Orthorhombic Ba4InGa5Si2 from first principles

This crystal was built from Ba2Ga3Si (P-6m2; itself a constructed crystal) by replacing 16.7% of the Ga by In in an ordered pattern.

Method
The geometry is from r2SCAN (500 eV cutoff) under symmetry constraints. Values from the hybrid HSE06, PBEsol and the machine-learned potential PET-OMat-S follow a separate relaxation.

Computing times, on virtual CPUs of a shared AMD EPYC server
Method | k-points | One run
r2SCAN | 7×7×7 | 2.7 min on 2 CPUs
PBEsol | 7×7×7 | 2.5 min on 1 CPU
HSE06 | 7×7×7 | 72 s on 16 CPUs
PET-OMat-S | n/a | under 1 s on 1 CPU
One run is the wall time to compute the 12-atom cell from scratch, at fixed geometry with those k-points, plus any analysis of its bands, orbitals and charges, which differs between methods.

HSE06 tends to make a metal's bands too wide and its moments too large, so a GGA is often nearer to measurement. The density of states is a broadened average over interpolated bands, and can be 20% or more from the value at the Fermi level itself.

Structure
{"space_group": "Imm2 (No. 44)", "abc_angstrom": [4.38, 20.678, 7.645], "angles": [90, 90, 90], "sites": [["Si", "4d", 0, 0.2466, 0.3335], ["In", "2a", 0, 0, 0.6655], ["Ga", "2b", 0.5, 0, 0.1697], ["Ga", "4d", 0, 0.2396, 0.6671], ["Ga", "2b", 0, 0.5, 0.351], ["Ga", "2a", 0, 0, 0.3188], ["Ba", "4d", 0, 0.1288, 0.0032], ["Ba", "4d", 0, 0.3739, 0.9938]]}

Properties
Method | Formation energy (eV/atom) | Volume per atom (Å³) | Bulk modulus (GPa) | Density of states within 0.4 eV of E_F (states/eV per atom)
r2SCAN | −0.539 | 28.85 | n/a | 0.48
HSE06 | −0.475 | 29.02 | n/a | 0.39
PBEsol | −0.466 | 27.80 | 44 | 0.58
PET-OMat-S | −0.418 | 29.39 | n/a | n/a

It has no band gap in r2SCAN. It has none in HSE06 either.

Stability
At 0 K, r2SCAN finds no imaginary vibration at the zone centre, though PET-OMat-S finds it unstable, with imaginary vibration at the zone centre (down to 32i cm⁻¹).